Relaxed point defects in PtFe2 (I4/mmm)

Each is one defect in a periodic cell, named by the atoms that it adds and removes. Nearby atoms may have rearranged, and its site needn't be the most stable one. Unless it was free, the lattice is the bulk crystal's, which may come from another functional.

One Pt vacancy (Fe34Pt16, net moment 109.7 μB), relaxed in r2SCAN:
50
Lattice="0 0 -9.4338 -7.253 4.3518 4.7169 4.3518 7.253 -4.7169" pbc="T T T"
Fe 2.956 5.897 -12.593
Fe 1.483 4.403 -11.123
Fe 1.459 7.292 -11.133
Pt 0.042 2.944 -9.434
Pt 2.897 5.829 -9.434
Pt 0.023 5.855 -9.434
Pt -0.006 8.723 -9.434
Fe -1.356 1.396 -7.876
Fe -1.545 10.209 -7.876
Fe -1.424 4.358 -7.783
Fe -1.477 7.247 -7.783
Fe 1.483 4.403 -7.744
Fe 1.459 7.292 -7.735
Fe 0 0 -6.383
Fe -2.85 2.869 -6.407
Fe 0.039 2.892 -6.416
Fe -2.895 5.776 -6.368
Fe -0.006 5.829 -6.368
Fe -2.941 8.712 -6.416
Fe -0.051 8.736 -6.407
Fe 2.956 5.897 -6.275
Pt -1.424 1.455 -4.717
Pt -4.309 4.31 -4.717
Pt -1.398 4.329 -4.717
Pt 1.47 4.358 -4.717
Pt -4.371 7.247 -4.717
Pt -1.503 7.276 -4.717
Pt 1.408 7.295 -4.717
Pt -1.477 10.15 -4.717
Fe -5.857 5.708 -3.159
Fe 0 0 -3.051
Fe -2.895 5.776 -3.066
Fe -0.006 5.829 -3.066
Fe -2.85 2.869 -3.027
Fe 0.039 2.892 -3.018
Fe -2.941 8.712 -3.018
Fe -0.051 8.736 -3.027
Fe -4.361 4.312 -1.699
Fe -1.424 4.358 -1.651
Fe -4.384 7.202 -1.69
Fe -1.477 7.247 -1.651
Fe -1.356 1.396 -1.558
Fe -1.545 10.209 -1.558
Pt -2.895 2.882 0
Pt -5.798 5.776 0
Pt -2.924 5.75 0
Pt -2.943 8.661 0
Fe -4.361 4.312 1.699
Fe -4.384 7.202 1.69
Fe -5.857 5.708 3.159
